Relaxed point defects in HfNiPb (F-43m)

Each is one defect in a periodic cell, named by the atoms that it adds and removes. Nearby atoms may have rearranged, and its site needn't be the most stable one. Unless it was free, the lattice is the bulk crystal's, which may come from another functional.

One Ni vacancy (Hf20Ni19Pb20), relaxed in r2SCAN:
59
Lattice="-3.0808 6.1617 9.2425 9.2425 6.1617 3.0808 3.0808 6.1617 -9.2425" pbc="T T T"
Hf 3.095 6.174 -9.228
Pb 3.125 6.205 -6.205
Pb 6.119 9.199 -6.206
Ni 1.544 7.705 -4.624
Ni 10.786 10.787 -4.623
Hf 3.076 6.155 -3.091
Pb 6.161 6.164 -3.085
Pb 3.08 9.241 -3.085
Hf 6.165 9.248 -3.093
Pb 9.243 9.24 -3.077
Hf 9.255 12.318 -3.077
Ni 1.542 4.618 -1.538
Ni 4.621 7.702 -1.546
Ni 1.537 10.785 -1.537
Ni 7.702 10.783 -1.54
Pb 0.043 3.037 0.044
Hf 3.066 3.069 0.014
Pb 3.079 6.163 -0.003
Hf 6.161 6.16 0.001
Pb 6.161 9.24 -0.003
Hf 9.239 9.248 0.012
Hf 3.083 9.254 -0.004
Hf 6.149 12.318 -0.004
Pb 9.239 12.326 0.001
Pb 3.037 12.367 0.043
Hf 9.243 15.406 0.001
Ni 4.617 4.619 1.537
Ni 1.54 7.702 1.54
Ni 7.705 7.7 1.544
Ni 4.618 10.787 1.542
Ni 7.696 13.864 1.541
Hf 0.014 3.069 3.067
Pb 0.002 6.163 3.084
Hf 3.085 6.15 3.083
Pb 6.166 6.164 3.08
Pb 3.084 9.241 3.079
Hf 6.172 9.249 3.076
Hf -0.002 9.254 3.085
Hf 3.067 12.335 3.066
Pb 6.158 12.325 3.081
Hf 9.238 12.312 3.079
Hf 6.151 15.411 3.086
Pb 9.239 15.403 3.083
Ni 1.538 4.618 4.618
Ni -1.54 7.702 4.627
Ni 4.627 7.702 4.621
Ni 1.544 10.785 4.617
Ni 7.706 10.781 4.625
Ni 4.618 13.861 4.617
Hf 0.005 6.155 6.172
Pb 3.084 6.164 6.161
Pb 0 9.241 6.166
Hf 3.08 9.245 6.161
Pb 6.166 9.24 6.161
Hf 6.163 12.321 6.161
Ni 1.537 7.705 7.705
Ni 4.621 10.783 7.702
Pb 3.076 9.24 9.243
Pb 6.162 12.325 9.247
